Relaxed structures: Pm-3m Ti3InN(100) on Fm-3m LiI(100)

1 cell of Ti3InN(100) on 1 of LiI(100), with [001] along [011]; the film is strained by +1.0% and +1.0% in the plane and −1.1% along its normal. The learned potential PET-MAD placed the film on the substrate, for up to three pairs of terminations. DFT then relaxed up to 6 Å on each side of the interface, with the rest of the substrate held and the rest of the film rigid, and the same atoms of each slab alone.

The interface (7 I, 3 In, 7 Li, 3 N and 9 Ti atoms), relaxed in r2SCAN+rVV10:
29
Lattice="4.2215 0 0 0 4.2215 0 0 0 44.8" pbc="T T F"
I 2.116 2.107 7.233
Li 0.005 0.001 7.499
Li 2.124 2.118 10.162
I 0.003 4.219 10.293
Li 0 0 13.212
I 2.111 2.111 13.212
I 0 0 16.197
Li 2.111 2.111 16.197
Li 0 0 19.182
I 2.111 2.111 19.182
Li 2.113 2.107 22.047
I 0.002 4.216 22.123
I 2.112 2.114 24.977
Li 0.003 0.003 25.206
N 0.004 0.003 27.168
Ti 2.114 0.003 27.53
Ti 0.004 2.114 27.53
Ti 0.004 0.003 29.351
In 2.115 2.114 29.419
N 0.005 0.004 31.388
Ti 2.116 0.003 31.445
Ti 0.005 2.114 31.446
Ti 0.006 0.003 33.46
In 2.115 2.114 33.473
N 0 4.221 35.478
Ti 0.005 2.111 35.587
Ti 2.111 4.22 35.59
Ti 0.004 4.22 37.504
In 2.114 2.107 37.666

The strained slab of Pm-3m Ti3InN(100) alone (3 In, 3 N and 9 Ti atoms), relaxed in r2SCAN+rVV10:
15
Lattice="4.2215 0 0 0 4.2215 0 0 0 24" pbc="T T F"
N 0.012 0.002 6.767
Ti 2.123 0.002 7.028
Ti 0.012 2.113 7.029
Ti 0.012 0.002 8.959
In 2.123 2.113 8.958
N 0.014 0.004 10.995
Ti 2.125 0.002 11.009
Ti 0.013 2.114 11.008
Ti 0.014 0.003 13.05
In 2.123 2.114 13.063
N 0.008 4.221 15.068
Ti 0.013 2.111 15.177
Ti 2.119 4.22 15.18
Ti 0.012 4.22 17.094
In 2.122 2.107 17.256

The interface (7 I, 3 In, 7 Li, 3 N and 9 Ti atoms), relaxed in r2SCAN+rVV10:
29
Lattice="4.2215 0 0 0 4.2215 0 0 0 44.8" pbc="T T F"
I 2.116 2.107 6.793
Li 0.005 0.001 7.059
Li 2.124 2.118 9.722
I 0.003 4.219 9.854
Li 0 0 12.772
I 2.111 2.111 12.772
I 0 0 15.757
Li 2.111 2.111 15.757
Li 0 0 18.742
I 2.111 2.111 18.742
Li 2.109 2.118 21.647
I 4.218 0.009 21.706
I 2.103 2.127 24.674
Li 4.214 4.221 24.772
Ti 2.099 2.141 27.645
In 4.21 0.03 27.67
Ti 2.099 0.031 29.73
N 2.099 2.142 29.664
Ti 4.209 2.142 29.73
Ti 2.099 2.143 31.744
In 4.21 0.032 31.768
Ti 2.1 0.035 33.819
N 2.099 2.145 33.799
Ti 4.207 2.142 33.82
In 4.21 0.035 35.864
Ti 2.098 2.146 35.873
Ti 2.098 0.03 37.824
Ti 4.208 2.143 37.824
N 2.102 2.141 38.071

The strained slab of Pm-3m Ti3InN(100) alone (3 In, 3 N and 9 Ti atoms), relaxed in r2SCAN+rVV10:
15
Lattice="4.2215 0 0 0 4.2215 0 0 0 24" pbc="T T F"
In 4.205 0.046 6.745
Ti 2.094 2.157 6.872
Ti 2.094 0.046 8.907
N 2.094 2.157 8.875
Ti 4.205 2.157 8.907
In 4.205 0.047 10.949
Ti 2.094 2.157 10.936
Ti 2.095 0.049 13.006
N 2.094 2.16 12.986
Ti 4.202 2.156 13.007
In 4.205 0.049 15.05
Ti 2.093 2.161 15.06
Ti 2.093 0.044 17.01
Ti 4.203 2.157 17.011
N 2.097 2.155 17.258
